Relaxed structures: amorphous C80H20 at 2.340 g/cm³

A learned potential made each cell by melting and quenching, and DFT then relaxed it at 0 K.

A cell of the glass, at a fixed density (C95H24), relaxed in r2SCAN+rVV10:
119
Lattice="9.386 0 0 0 9.386 0 0 0 9.386" pbc="T T T"
C 1.131 5.553 0.016
H 6.608 9.237 0.148
C 5.825 5.571 0.338
C 7.452 5.562 0.482
C 0.547 3.018 0.831
C 2.829 4.046 0.806
C 5.336 4.383 0.858
C 8.584 7.877 1.042
C 3.32 0.428 1.061
C 8.697 0.873 1.11
C 4.099 8.523 1.076
C 4.069 3.757 1.272
C 7.584 4.318 1.405
C 6.389 3.697 1.525
C 8.124 6.556 1.474
C 0.104 1.861 1.572
C 1.533 3.89 1.63
C 1.119 5.415 1.575
H 3.218 6.16 1.656
C 8.25 8.987 1.788
C 2.22 6.335 2.03
H 5.721 6.714 2.109
H 5.849 0.369 2.152
H 6.364 1.782 2.231
H 7.377 6.707 2.229
C 3.899 1.232 2.293
C 9.184 5.748 2.33
C 2.594 0.385 2.461
H 2.436 2.389 2.48
C 5.926 2.733 2.491
C 4.37 2.778 2.48
C 8.461 4.462 2.503
C 4.404 8.335 2.53
C 4.969 0.336 2.784
C 1.987 7.423 2.781
C 1.695 3.028 2.91
C 0.593 1.983 2.977
C 5.427 7.315 2.97
C 3.023 8.437 3.144
C 7.674 8.747 3.155
C 1.356 0.739 3.296
H 6.344 2.903 3.487
C 0.777 7.65 3.52
C 9.318 6.552 3.606
C 6.564 8.049 3.642
C 8.523 3.774 3.722
H 5.006 6.613 3.697
H 5.255 0.561 3.811
C 8.794 2.328 3.823
C 3.902 3.399 3.845
C 0.573 9.037 4.067
C 2.42 3.5 4.202
H 5.767 4.311 4.307
H 2.172 4.562 4.281
C 8.476 9.267 4.369
C 8.142 1.376 4.546
C 2.884 8.754 4.648
C 1.805 0.441 4.675
C 4.797 4.023 4.689
C 8.298 4.656 4.831
C 8.612 6.082 4.759
H 3.052 5.851 4.895
C 6.427 8.169 5.066
C 4.023 9.266 5.51
C 7.239 1.716 5.584
C 2.461 6.355 5.642
C 2.267 7.693 5.602
C 7.87 8.369 5.566
C 2.183 2.988 5.727
C 8.3 6.914 5.84
C 5.181 8.371 5.811
C 2.113 1.361 5.893
C 7.459 4.236 5.862
C 4.526 4.413 6.021
H 6.839 0.883 6.134
C 7.148 2.894 6.276
C 3.37 0.656 6.489
C 0.932 3.405 6.53
C 6.763 5.326 6.524
H 7.968 8.922 6.486
C 3.371 3.746 6.724
C 5.414 5.339 6.72
C 0.95 1.14 6.781
C 1.457 8.085 6.792
C 1.894 5.747 6.898
C 0.271 2.256 7.115
C 0.829 4.639 7.109
C 7.669 6.33 7.143
C 4.856 7.807 7.053
H 3.808 2.912 7.292
C 0.775 9.22 7.302
H 5.481 1.292 7.492
C 5.052 6.49 7.581
C 1.429 6.963 7.596
H 7.134 7.159 7.591
C 2.725 4.755 7.69
C 7.097 2.653 7.775
C 3.549 0.346 7.891
H 7.032 9.001 7.881
H 7.578 4.541 8.124
C 4.233 8.564 8.085
C 8.619 2.29 8.244
C 6.197 1.546 8.267
H 6.713 3.512 8.307
C 8.136 5.394 8.424
C 0.133 4.733 8.492
C 0.031 9.12 8.486
C 7.029 0.359 8.671
C 0.92 6.916 8.857
C 8.479 0.845 8.973
H 1.865 1.088 8.994
C 2.477 4.84 9.041
C 5.088 6.579 8.971
C 2.947 1.047 9.096
H 5.622 1.915 9.124
H 3.266 2.089 9.086
C 9.347 3.349 9.058
C 4.489 7.876 9.34
C 0.074 7.968 9.279

A cell of the glass, at a fixed density (C91H22), relaxed in r2SCAN+rVV10:
113
Lattice="9.2497 0 0 0 9.2497 0 0 0 9.2497" pbc="T T T"
C 8.563 3.183 0.034
C 7.042 5.766 0.141
C 6.472 7.036 0.138
C 2.612 2.532 0.267
C 8.795 7.323 0.298
C 5.205 7.51 0.253
H 5.116 3.495 0.404
C 8.511 5.83 0.382
H 1.65 7.415 0.609
C 4.11 0.499 0.835
C 4.232 5.345 0.775
C 5.475 1.336 0.918
C 4.267 6.738 0.978
C 8.276 0.229 1.131
C 3.08 3.195 1.38
C 8.762 8.246 1.419
H 0.755 1.373 1.52
C 8.37 3.606 1.487
C 3.326 4.629 1.62
C 8.827 5.012 1.64
C 5.952 2.143 1.887
C 9.048 1.181 2.04
C 3.557 7.469 1.987
C 3.634 8.909 2.046
H 3.504 2.565 2.145
C 7.138 3.039 2.27
H 6.639 5.946 2.44
C 8.556 2.529 2.522
C 0.18 8.118 2.639
H 5.241 2.221 2.701
C 0.306 5.516 2.654
C 2.928 5.189 2.81
H 1.966 3.378 3.126
C 0.448 6.878 3.108
C 3.434 0.332 3.22
H 3.314 1.405 3.198
C 6.266 5.249 3.182
C 3.152 6.651 3.212
C 0.136 0.232 3.255
C 6.694 3.954 3.366
H 1.072 0.522 3.733
H 7.478 7.647 3.709
C 2.272 4.226 3.751
C 8.888 2.71 4.041
C 0.864 4.926 3.994
C 5.147 5.471 3.959
C 8.174 0.389 4.123
C 4.499 6.747 4.074
C 7.237 8.619 4.107
H 0.628 2.277 4.204
C 2.252 7.142 4.285
C 7.856 1.697 4.518
C 4.709 4.081 4.486
C 0.984 6.429 4.458
C 4.815 8.033 4.469
C 5.968 8.882 4.535
C 3.457 3.525 4.604
C 8.989 4.122 4.567
C 3.667 9.027 4.599
C 6.118 3.461 4.74
C 5.614 0.973 4.846
C 6.499 2.008 4.78
C 2.438 8.325 5.003
C 8.107 4.795 5.345
C 4.245 1.002 5.444
C 3.262 2.236 5.357
C 0.093 6.922 5.503
C 8.215 6.147 5.755
H 4.445 5.053 5.894
C 6.905 4.196 5.997
C 1.582 8.843 5.974
C 2.133 2.027 6.086
H 1.352 2.794 6.077
C 0.31 8.188 6.101
H 8.467 2.79 6.657
C 7.233 6.474 6.706
C 1.987 0.752 6.83
H 5.22 7.601 6.763
C 4.671 0.664 6.898
C 4.718 5.268 6.912
C 7.628 3.37 7.012
C 6.264 5.314 6.986
C 8.551 8.566 6.976
H 6.324 1.948 7.09
H 0.763 6.414 7.146
H 8.066 1.315 7.243
C 4.219 7.585 7.173
C 3.745 6.338 7.3
H 4.512 3.119 7.415
C 7.582 7.647 7.379
C 5.709 1.201 7.541
C 8.478 0.522 7.845
C 4.257 4.11 7.789
C 2.559 5.713 7.792
C 3.977 8.893 7.766
C 2.752 0.503 8.025
C 2.799 4.349 7.963
C 1.224 6.22 8.149
H 0.215 0.85 8.172
C 7.46 3.634 8.315
H 1.17 8.391 8.497
C 1.916 3.471 8.586
C 6.459 4.737 8.57
C 0.32 5.223 8.712
C 0.567 3.889 8.781
C 7.511 7.899 8.828
C 6.034 0.669 8.916
C 7.535 0.156 9.039
C 0.977 7.451 8.996
C 5.031 4.416 9.088
C 4.851 8.876 9.07
C 2.998 1.195 9.227
H 8.672 2.115 9.235

A cell of the glass, at a fixed density (C94H24), relaxed in r2SCAN+rVV10:
118
Lattice="9.3537 0 0 0 9.3537 0 0 0 9.3537" pbc="T T T"
C 2.925 2.252 0.223
C 6.47 6.899 0.232
H 2.403 6.166 0.318
C 6.436 1.338 0.677
C 1.638 8.921 0.728
H 1.272 7.898 0.775
H 8.472 8.257 0.84
C 5.318 2.312 0.888
C 0.465 0.588 1.039
C 2.379 3.027 1.337
C 7.033 0.373 1.493
C 6.102 6.36 1.486
C 3.996 8.337 1.496
C 8.493 9.136 1.489
H 3.067 0.835 1.703
C 5.381 3.409 1.698
C 4.365 4.541 1.678
C 4.696 5.917 1.667
C 2.972 4.237 1.805
C 2.748 9.152 1.762
C 3.717 6.895 1.887
H 7.978 3.884 1.995
C 1.237 2.685 2.157
C 0.874 1.351 2.258
C 2.07 5.208 2.388
C 2.468 6.548 2.472
C 6.329 8.998 2.484
C 4.964 8.766 2.638
C 6.767 6.521 2.832
C 6.257 3.308 2.923
C 0.767 4.897 2.898
C 7.598 3.931 3.024
C 1.55 7.514 2.989
C 8.629 8.516 2.996
C 0.563 3.502 3.088
C 0.187 7.259 3.083
H 4.825 2.001 3.239
C 9.143 5.894 3.193
C 2.151 8.866 3.213
C 7.206 8.131 3.327
H 3.407 1.709 3.481
C 7.693 5.451 3.47
H 5.897 6.478 3.463
C 1.13 0.714 3.601
H 7.356 1.337 3.675
C 5.616 2.484 3.774
C 8.724 3.066 3.908
H 4.397 4.545 3.931
H 4.398 6.271 4.022
C 4.503 8.546 4.025
C 9.163 0.187 4.084
C 8.246 1.547 4.257
C 3.132 8.645 4.376
C 3.087 1.916 4.489
C 4.558 5.375 4.621
C 1.772 1.679 4.708
C 6.877 8.331 4.789
H 1.852 4.505 4.873
C 7.176 5.299 4.903
H 1.78 6.269 4.899
C 5.489 8.417 5.091
C 5.435 2.239 5.185
C 5.894 5.27 5.319
C 2.114 5.391 5.447
C 9.292 8.766 5.397
C 4.066 2.13 5.497
C 8.683 3.41 5.479
C 7.844 2.005 5.712
C 3.549 5.373 5.694
C 8.199 4.812 5.83
H 9.072 5.472 5.797
C 7.908 8.405 5.808
C 2.629 8.624 5.75
C 1.378 2.128 6.094
C 1.194 8.7 6.136
C 6.422 2.023 6.164
C 0.472 3.104 6.381
H 1.573 5.361 6.381
H 8.396 1.435 6.452
C 5.038 8.362 6.451
H 7.834 4.804 6.844
C 5.587 5.064 6.778
C 3.66 8.508 6.829
C 3.672 1.977 6.861
C 4.121 5.272 6.895
H 5.845 4.062 7.115
C 7.421 8.061 7.127
C 2.338 1.87 7.172
H 6.154 5.746 7.406
C 6.013 8.07 7.449
C 6.029 1.832 7.521
C 0.979 8.682 7.648
H 0.171 0.049 7.808
C 4.673 1.926 7.881
C 0.578 3.646 7.873
C 0.364 7.35 7.956
C 8.293 7.396 8.028
H 1.654 3.651 8.062
C 3.545 5.469 8.17
C 0.995 6.145 8.176
C 3.425 8.645 8.272
H 7.68 0.812 8.38
C 0.144 5.012 8.351
C 2.005 1.477 8.62
C 2.38 5.956 8.611
C 2.101 9.185 8.635
C 7.019 1.634 8.661
C 9.26 2.627 8.745
C 5.608 7.759 8.81
C 7.853 2.851 8.896
C 8.279 5.226 8.985
H 4.281 5.372 8.953
C 7.72 6.545 8.988
C 7.381 4.104 9.082
H 6.328 4.316 9.122
C 0.61 1.576 9.182
C 4.279 2.203 9.223
C 4.384 8.325 9.286

A cell of the glass, at a fixed density (C95H24), relaxed in r2SCAN+rVV10:
119
Lattice="9.386 0 0 0 9.386 0 0 0 9.386" pbc="T T T"
C 3.265 4.322 0.044
H 1.566 2.502 0.108
C 5.811 1.109 0.247
C 0.677 3.048 0.311
H 2.214 4.373 0.309
H 1.445 0.235 0.414
C 8.501 7.069 0.358
C 4.676 0.27 0.514
C 2.626 7.815 0.516
C 1.536 6.716 0.823
C 6.991 0.733 0.855
C 7.835 4.373 1.052
C 3.376 2.463 1.239
H 5.037 3.739 1.157
C 6.846 5.324 1.234
C 3.945 3.807 1.268
C 3.8 7.578 1.386
C 4.003 6.148 1.471
C 4.712 8.632 1.458
C 7.793 0.105 1.575
C 0.195 2.837 1.605
C 8.395 7.086 1.887
C 1.36 5.872 2.022
C 8.552 3.714 2.078
H 5.603 8.574 2.063
C 8.563 8.565 2.193
C 1.863 0.993 2.405
C 3.093 1.728 2.371
C 0.705 1.858 2.428
C 3.699 4.839 2.358
C 7.059 6.334 2.405
H 6.247 7.051 2.375
C 2.213 5.031 2.658
C 0.212 6.515 2.651
C 1.654 9.203 3.002
C 0.228 8.733 3.241
C 4.026 1.818 3.378
C 8.403 3.826 3.451
H 1.813 4.51 3.525
C 4.508 4.296 3.593
C 0.047 1.687 3.696
C 0.562 7.329 3.697
C 4.821 2.948 3.766
C 2.553 8.453 3.779
C 7.285 5.967 3.915
C 4.503 0.623 4.006
C 9.083 0.468 4.139
C 3.898 8.748 4.089
H 6.895 2.69 4.204
C 8.952 2.844 4.295
C 7.809 4.759 4.32
C 1.894 7.337 4.285
C 5.815 0.859 4.387
C 4.72 7.684 4.538
C 5.974 2.316 4.625
C 6.122 7.941 4.727
C 6.711 9.211 4.69
C 4.764 5.135 4.833
C 4.06 6.444 4.799
H 5.815 5.266 4.924
C 2.654 6.364 4.943
C 6.979 6.805 5
C 8.122 0.048 5.09
H 2.12 2.855 5.146
C 8.788 3.093 5.634
C 7.946 4.292 5.699
C 2.142 5.326 5.826
H 1.138 0.279 5.999
C 4.352 4.369 6.028
H 9.037 7.771 6.038
H 2.762 8.701 5.956
H 2.321 1.446 6.149
C 1.922 2.45 6.138
C 5.93 2.441 6.131
H 0.065 5.654 6.118
C 8.707 8.793 6.298
C 3.089 4.483 6.434
C 0.932 5.089 6.398
C 7.174 6.414 6.381
C 0.449 2.617 6.609
C 5.14 3.392 6.668
C 7.442 5.079 6.762
C 0.576 0.088 6.913
H 3.929 1.116 6.917
C 2.931 8.57 7.011
H 3.366 7.578 7.127
H 5.226 7.905 7.093
C 2.446 3.441 7.247
C 7.598 8.662 7.22
C 6.514 0.137 7.309
C 6.358 1.59 7.255
H 0.928 6.628 7.282
C 0.917 3.92 7.412
C 5.269 8.938 7.387
C 3.935 0.205 7.522
C 0.203 1.419 7.527
C 7.32 7.31 7.516
H 4.976 5.936 7.609
C 1.636 8.628 7.797
H 8.592 1.425 7.966
C 4.948 3.197 8.1
C 1.259 7.187 8.139
C 7.329 4.893 8.218
H 0.879 1.527 8.361
C 5.797 2.017 8.441
C 3.425 3.188 8.429
H 5.354 4.048 8.628
C 0.17 3.87 8.732
C 5.009 6.152 8.681
C 7.391 6.862 8.836
H 5.001 7.234 8.774
C 3.477 0.566 9
C 8.236 4.269 9.041
C 2.477 6.622 9.029
C 6.427 5.746 9.182
C 2.198 9.099 9.21
C 3.258 2.017 9.337
C 3.691 5.735 9.345
C 0.405 7.066 9.353

A cell of the glass, at a fixed density (C91H22), relaxed in r2SCAN+rVV10:
113
Lattice="9.2497 0 0 0 9.2497 0 0 0 9.2497" pbc="T T T"
C 3.598 0.194 0.011
C 6.618 1.898 0.061
C 5.169 2.039 0.143
C 7.48 6.914 0.236
C 0.169 1.56 0.341
C 5.655 4.521 0.326
C 1.537 1.364 0.503
C 8.521 6.022 0.572
C 4.516 0.989 0.815
C 3.606 3.845 0.762
C 6.99 4.044 0.804
C 8.237 4.685 0.835
H 0.573 7.622 0.856
C 0.457 6.557 0.99
C 5.947 8.403 0.984
C 7.256 2.631 1.19
C 4.388 4.853 1.192
C 0.035 3.879 1.319
C 7.195 7.764 1.268
C 8.744 2.444 1.412
C 2.383 3.406 1.4
C 1.513 5.814 1.488
C 5.416 0.228 1.637
C 1.327 4.39 1.568
C 2.056 2.059 1.682
C 2.687 6.569 1.853
H 1.708 8.478 2.036
H 6.749 2.382 2.09
C 4.013 5.928 2.13
C 2.621 7.9 2.084
H 4.755 6.721 2.164
H 3.495 8.428 2.436
C 7.65 8.032 2.551
H 7.019 1.059 2.74
C 9.131 1.874 2.78
C 1.221 1.818 2.867
H 5.871 3.492 2.879
C 6.061 0.596 2.964
H 6.081 5.678 2.967
H 3.967 5.492 3.138
C 6.546 8.482 3.341
H 3.172 3.111 3.352
C 8.586 7.728 3.528
C 5.312 1.586 3.782
C 5.888 2.992 3.86
C 8.937 6.42 3.884
C 7.876 5.526 3.966
C 6.422 5.97 3.972
C 6.057 7.478 4.07
C 4.04 1.394 4.221
C 8.458 1.919 4.198
C 8.268 4.234 4.243
C 1.695 1.883 4.311
C 3.099 2.555 4.29
C 7.392 3.018 4.419
C 9.007 8.754 4.415
C 0.931 6.193 4.451
C 0.346 3.942 4.593
C 3.359 0.242 4.666
C 5.053 3.915 4.715
C 1.378 4.89 4.748
C 1.671 7.346 4.706
C 1.091 8.637 4.706
C 8.153 0.608 4.892
C 0.473 2.521 4.939
C 5.515 5.156 4.913
C 1.957 0.552 5.011
C 3.819 8.274 5.007
C 2.953 7.188 5.194
C 5.228 8.024 5.158
C 3.62 3.532 5.304
C 2.724 4.769 5.255
H 5.664 9.001 5.367
H 7.224 2.978 5.493
C 3.404 5.922 5.56
C 7.382 0.385 6.009
H 0.429 2.338 6.017
H 1.913 0.771 6.091
C 4.809 5.82 6.099
C 5.404 7.143 6.284
H 7.346 5.68 6.512
H 6.369 2.267 6.618
C 3.769 2.981 6.69
C 7.441 8.343 6.736
C 6.604 1.254 6.945
C 8.319 5.568 6.944
H 3.332 2.02 6.951
H 5.622 0.789 7.106
H 8.065 3.467 7.098
C 6.42 7.434 7.107
C 8.747 4.297 7.226
C 9.117 6.683 7.248
C 5.035 4.992 7.342
C 8.675 8.051 7.258
C 4.448 3.695 7.592
C 1.183 6.446 7.612
C 0.788 4.072 7.691
C 1.628 5.139 7.827
H 1.143 3.075 7.917
C 2.017 7.568 7.881
C 0.154 9.121 7.872
H 3.689 6.332 8.04
C 3.325 7.329 8.122
H 2.621 4.963 8.196
C 1.496 8.855 8.151
C 7.318 1.333 8.293
C 5.721 5.457 8.416
C 8.721 0.968 8.518
C 6.333 6.824 8.506
C 4.138 8.248 8.746
C 2.264 0.485 8.954
C 4.634 3.316 9.03
C 5.412 7.859 9.105
